Relaxed structures: F-43m ZnSe(110) on Pnma Sb2S3(100)

2 cells of ZnSe(110) on 1 of Sb2S3(100), with [1-10] along [010]; the film is strained by −0.6% and −3.8% in the plane and +1.4% along its normal. The learned potential PET-MAD placed the film on the substrate, for up to three pairs of terminations. DFT then relaxed up to 6 Å on each side of the interface, with the rest of the substrate held and the rest of the film rigid, and the same atoms of each slab alone.

The slab of Pnma Sb2S3(100) alone (24 S and 16 Sb atoms), relaxed in r2SCAN+rVV10:
40
Lattice="3.8389 0 0 0 11.2201 0 0 0 35.84" pbc="T T F"
S 0.951 2.081 6.987
Sb 2.872 0.428 7.677
S 2.871 4.945 7.728
S 0.956 9.772 8.804
Sb 0.952 3.829 8.915
Sb 2.875 7.598 9.665
S 2.874 1.307 9.947
S 0.954 6.249 10.699
Sb 0.949 10.801 11.04
S 2.873 9.023 11.716
S 0.96 3.47 12.718
Sb 2.879 5.224 13.37
S 2.879 0.681 13.642
S 0.96 6.979 14.491
Sb 0.96 1.948 14.735
Sb 2.879 9.272 15.391
S 2.879 4.241 15.636
S 0.96 10.539 16.484
Sb 0.96 5.997 16.756
S 2.879 7.751 17.409
S 0.96 2.14 18.439
Sb 2.879 0.387 19.092
S 2.879 4.929 19.363
S 0.96 9.851 20.212
Sb 0.96 3.662 20.457
Sb 2.879 7.558 21.113
S 2.879 1.369 21.357
S 0.96 6.291 22.206
Sb 0.96 10.834 22.478
S 2.879 9.08 23.13
S 0.963 3.419 24.138
Sb 2.885 5.203 24.796
S 2.882 0.64 25.136
S 0.963 6.936 25.908
Sb 0.963 1.971 26.179
Sb 2.882 9.422 26.929
S 2.883 4.191 27.036
S 0.962 10.571 28.095
Sb 0.962 6.044 28.173
S 2.882 7.708 28.865
